Relaxed surfaces of Ga4GeSb2Se (I-4)

Miller indices refer to the conventional cell with roughly a = 6.0 Å, c = 11.9 Å. A slab's termination, or an adsorbate's site, needn't be the most stable one. Unless it was free, the lattice is the bulk crystal's, which may come from another functional.

A (102) slab (20 Ga, 5 Ge, 10 Sb and 5 Se atoms), relaxed in r2SCAN with the first 8 atoms held:
40
Lattice="5.966 0 0 0 16.7776 0 0 0 22.898" pbc="T T F"
Ga 1.371 16.739 11.334
Sb 2.983 2.073 11.426
Ga 1.546 4.309 11.394
Ge 2.983 6.267 11.426
Ga 1.612 8.273 11.41
Se 2.983 10.462 11.426
Sb 2.983 14.656 11.426
Ga 1.437 12.526 11.564
Ge 3.317 10.548 6.8
Sb 3.158 2.042 6.905
Sb 3.171 6.292 6.982
Se 3.018 14.664 7.251
Ga 1.997 8.632 7.573
Ga 1.859 4.173 7.731
Ga 1.988 12.387 7.674
Ga 1.822 16.751 7.832
Ga 4.314 10.461 9.091
Ga 4.516 1.979 9.231
Sb 0.011 8.394 9.297
Sb 5.924 12.562 9.334
Ga 4.509 14.794 9.276
Ge 5.914 16.77 9.341
Se 5.929 4.158 9.363
Ga 4.356 6.285 9.378
Ga 4.35 6.193 13.434
Sb 5.945 4.107 13.531
Sb 5.878 8.357 13.475
Ge 5.938 12.571 13.525
Se 5.953 16.754 13.509
Ga 4.476 10.619 13.601
Ga 4.534 14.577 13.606
Ga 4.336 1.993 13.751
Ga 2.043 3.96 15.145
Ga 1.892 8.362 15.144
Ga 1.769 12.512 15.128
Ga 1.961 0.142 15.157
Se 3.051 6.242 15.6
Sb 3.13 14.659 15.874
Ge 3.281 2.036 16.029
Sb 3.197 10.445 15.957

A (100) slab (16 Ga, 4 Ge, 8 Sb and 4 Se atoms), relaxed in r2SCAN:
32
Lattice="5.966 0 0 0 11.7947 0 0 0 26.1037" pbc="T T F"
Ga 3.664 0.993 7.722
Ga 1.899 10.991 7.954
Sb 0.569 5.299 8.294
Se 2.939 8.866 8.546
Ge 5.739 0.131 8.674
Sb 2.69 3.298 8.769
Ga 1.632 7.136 9.979
Ga 4.413 10.307 9.996
Ga 1.222 1.536 10.141
Ga 4.684 4.589 10.139
Sb 0.03 8.745 11.445
Ge 3.096 5.892 11.515
Sb 2.881 0.012 11.586
Se 5.901 2.974 11.717
Ga 1.677 4.47 12.95
Ga 4.436 7.274 12.957
Ga 4.513 1.376 13.147
Ga 1.306 10.368 13.154
Se 3.048 8.871 14.387
Sb 0.102 5.909 14.518
Ge 5.853 11.789 14.589
Sb 2.953 2.848 14.659
Ga 1.761 7.433 15.963
Ga 4.265 10.487 15.965
Ga 1.351 1.239 16.125
Ga 4.536 4.409 16.108
Sb 0.293 9.196 17.335
Ge 3.21 6.028 17.43
Se 0.044 2.969 17.558
Sb 2.414 11.197 17.81
Ga 1.084 5.093 18.149
Ga 5.285 6.89 18.381

A (102) slab (40 Ga, 10 Ge, 20 Sb and 10 Se atoms), relaxed in r2SCAN with the first 32 atoms held:
80
Lattice="11.9319 0 0 0 16.7776 0 0 0 24.7653" pbc="T T F"
Ga 1.371 8.253 11.104
Ga 7.337 8.253 11.104
Se 2.983 1.976 11.196
Se 8.949 1.976 11.196
Sb 2.983 6.17 11.196
Sb 8.949 6.17 11.196
Sb 2.983 10.365 11.196
Sb 8.949 10.365 11.196
Ga 1.546 12.601 11.164
Ga 7.512 12.601 11.164
Ge 2.983 14.559 11.196
Ge 8.949 14.559 11.196
Ga 1.612 16.565 11.18
Ga 7.578 16.565 11.18
Ga 1.437 4.04 11.334
Ga 7.403 4.04 11.334
Ga 4.354 14.52 13.201
Ga 10.32 14.52 13.201
Ga 4.529 2.09 13.261
Ga 10.495 2.09 13.261
Ge 0 4.049 13.293
Ge 5.966 4.049 13.293
Ga 4.595 6.055 13.277
Ga 10.561 6.055 13.277
Se 0 8.243 13.293
Se 5.966 8.243 13.293
Sb 0 12.438 13.293
Sb 5.966 12.438 13.293
Sb 0 16.632 13.293
Sb 5.966 16.632 13.293
Ga 4.42 10.307 13.431
Ga 10.386 10.307 13.431
Ga 8.527 9.459 8.165
Ge 0.392 8.305 8.766
Sb 0.263 16.621 8.816
Sb 6.24 16.619 8.801
Sb 0.248 4.111 8.906
Sb 6.258 4.056 8.868
Ge 6.211 8.339 8.873
Se 0.062 12.467 9.094
Se 6.057 12.484 9.072
Ga 10.922 10.202 9.408
Ga 4.992 6.281 9.485
Ga 10.962 6.41 9.501
Ga 4.9 1.952 9.587
Ga 10.886 1.975 9.604
Ga 4.999 10.314 9.561
Ga 4.848 14.593 9.689
Ga 10.822 14.563 9.69
Ga 7.492 4.083 15.325
Sb 2.846 6.074 15.344
Ge 8.844 10.428 15.313
Se 2.972 14.47 15.349
Sb 2.947 1.873 15.351
Sb 9.017 1.912 15.448
Ga 1.258 3.911 15.394
Ga 7.502 8.408 15.409
Ge 2.891 10.223 15.403
Se 8.942 14.562 15.357
Sb 9.171 6.346 15.495
Ga 1.32 8.284 15.512
Ga 1.55 12.27 15.478
Ga 7.509 12.44 15.458
Ga 1.376 16.5 15.623
Ga 7.34 16.627 15.616
Ga 4.893 6.125 16.942
Ga 10.638 10.134 16.877
Ga 4.757 10.254 16.941
Ga 5.026 1.749 16.959
Ga 10.955 14.516 17.023
Ga 4.954 14.692 16.997
Ga 11.148 1.665 17.073
Sb 11.258 7.589 17.259
Se 6.063 4.021 17.418
Se 0.073 3.842 17.472
Sb 0.118 12.208 17.738
Sb 6.095 12.417 17.71
Sb 6.207 8.205 17.755
Ge 0.326 16.411 17.881
Ge 6.25 16.602 17.876

A (110) slab (12 Ga, 3 Ge, 6 Sb and 3 Se atoms), relaxed in r2SCAN with the first 8 atoms held:
24
Lattice="7.2509 0 0 -2.3421 6.8622 0 0 0 24.9971" pbc="T T F"
Ge 0 0 11.406
Ga 0.017 2.429 11.359
Sb 2.454 3.431 11.406
Ga 2.615 6.061 11.453
Ga -1.177 6.086 13.391
Se 3.625 0 13.515
Sb -1.171 3.431 13.515
Ga 3.565 2.579 13.639
Ge 2.666 3.309 6.84
Sb -2.202 6.708 6.959
Ga 2.772 5.596 7.639
Ga 0.582 2.342 7.712
Ga 3.588 2.679 9.057
Se 6.082 3.421 9.342
Ga -1.272 6.024 9.346
Sb 3.598 0.018 9.372
Sb 7.191 0.038 15.62
Ge 2.395 3.477 15.622
Ga 2.393 5.912 15.613
Ga 0.124 2.653 15.673
Ga 3.835 2.423 17.213
Ga -0.809 5.799 17.314
Se -1.15 3.397 17.752
Sb 1.53 6.75 18.03

A (121) slab (16 Ga, 4 Ge, 8 Sb and 4 Se atoms), relaxed in r2SCAN with the first 13 atoms held:
32
Lattice="7.2509 0 0 0.1122 11.1242 0 0 0 24.386" pbc="T T F"
Ga 3.743 9.514 10.56
Se 1.283 8.749 10.74
Ga 2.437 2.545 11.054
Sb 7.251 1.6 11.391
Ga 1.344 6.316 11.604
Sb 6.08 5.574 12.041
Ga 7.202 10.273 12.345
Ge 4.909 9.549 12.692
Ga 6.086 3.164 13.163
Se 3.625 2.4 13.343
Ga 4.891 7.319 13.657
Sb 2.454 6.374 13.993
Ga 3.798 11.091 14.206
Ge 6.943 0.04 7.015
Ga 1.563 1.317 7.815
Se 5.972 3.947 8.167
Ga 1.152 3.739 8.404
Sb 4.678 7.969 8.571
Ga 6.929 9.335 8.639
Ga 6.065 1.519 8.899
Sb 3.573 0.801 9.486
Ga 4.827 5.586 9.693
Ge 2.521 4.836 10.083
Sb 1.18 10.386 14.721
Ga 2.512 3.899 14.997
Ge 0.216 3.195 15.236
Ga 0.771 7.866 15.242
Ga 6.739 1.03 15.9
Se 5.884 7.084 16.043
Ga 5.862 4.593 16.272
Sb 4.373 0.623 16.819
Sb 3.742 3.434 17.294
